Relaxed crystal structures

Mn5OF11 (P1), relaxed in r2SCAN+U:
{"group": "P1", "cell": {"a": 5.164, "b": 5.654, "c": 9.127, "alpha": 73.03, "beta": 89.53, "gamma": 64.33}, "sites": [["Mn", "1a", 0, 0, 0], ["Mn", "1a", -0.0021, 0.9557, 0.3659], ["Mn", "1a", 0.2903, 0.4325, 0.0861], ["Mn", "1a", 0.5174, 0.9143, 0.8202], ["Mn", "1a", 0.7289, 0.4563, 0.5807], ["O", "1a", 0.3752, 0.7366, 0.0128], ["F", "1a", -0.0192, 0.7602, 0.1903], ["F", "1a", 0.0573, 0.1987, 0.8057], ["F", "1a", 0.1046, 0.1922, 0.1423], ["F", "1a", 0.4184, 0.7095, 0.3999], ["F", "1a", 0.5067, 0.662, 0.7049], ["F", "1a", 0.5837, 0.1876, 0.9572], ["F", "1a", 0.5857, 0.1923, 0.6507], ["F", "1a", 0.5841, 0.2267, 0.2551], ["F", "1a", 0.9129, 0.684, 0.5366], ["F", "1a", 0.9516, 0.6728, 0.9218], ["F", "1a", 0.9838, 0.2261, 0.479]]}

MnIn2F6 (Imma), relaxed in r2SCAN+U:
{"group": "Imma", "cell": {"a": 7.822, "b": 7.606, "c": 11.314}, "sites": [["Mn", "4a", 0, 0, 0], ["In", "4c", 0.25, 0.25, 0.25], ["In", "4e", 0, 0.25, 0.727], ["F", "4e", 0, 0.25, 0.9277], ["F", "4e", 0, 0.25, 0.3178], ["F", "16j", 0.1811, 0.0496, 0.1353]]}

MnIn2F6 (P-1), relaxed in r2SCANh:
{"group": "P-1", "cell": {"a": 4.851, "b": 4.949, "c": 5.681, "alpha": 111.51, "beta": 101.66, "gamma": 89.96}, "sites": [["Mn", "1a", 0, 0, 0], ["In", "2i", 0.4217, 0.3779, 0.6548], ["F", "2i", 0.0657, 0.6024, 0.7642], ["F", "2i", 0.2423, 0.9531, 0.3473], ["F", "2i", 0.3604, 0.2412, 0.9512]]}

MnIn2F6 (Imma), relaxed in r2SCANh:
{"group": "Imma", "cell": {"a": 7.814, "b": 7.592, "c": 11.269}, "sites": [["Mn", "4a", 0, 0, 0], ["In", "4c", 0.25, 0.25, 0.25], ["In", "4e", 0, 0.25, 0.7274], ["F", "4e", 0, 0.25, 0.9288], ["F", "4e", 0, 0.25, 0.3172], ["F", "16j", 0.1804, 0.0502, 0.1352]]}
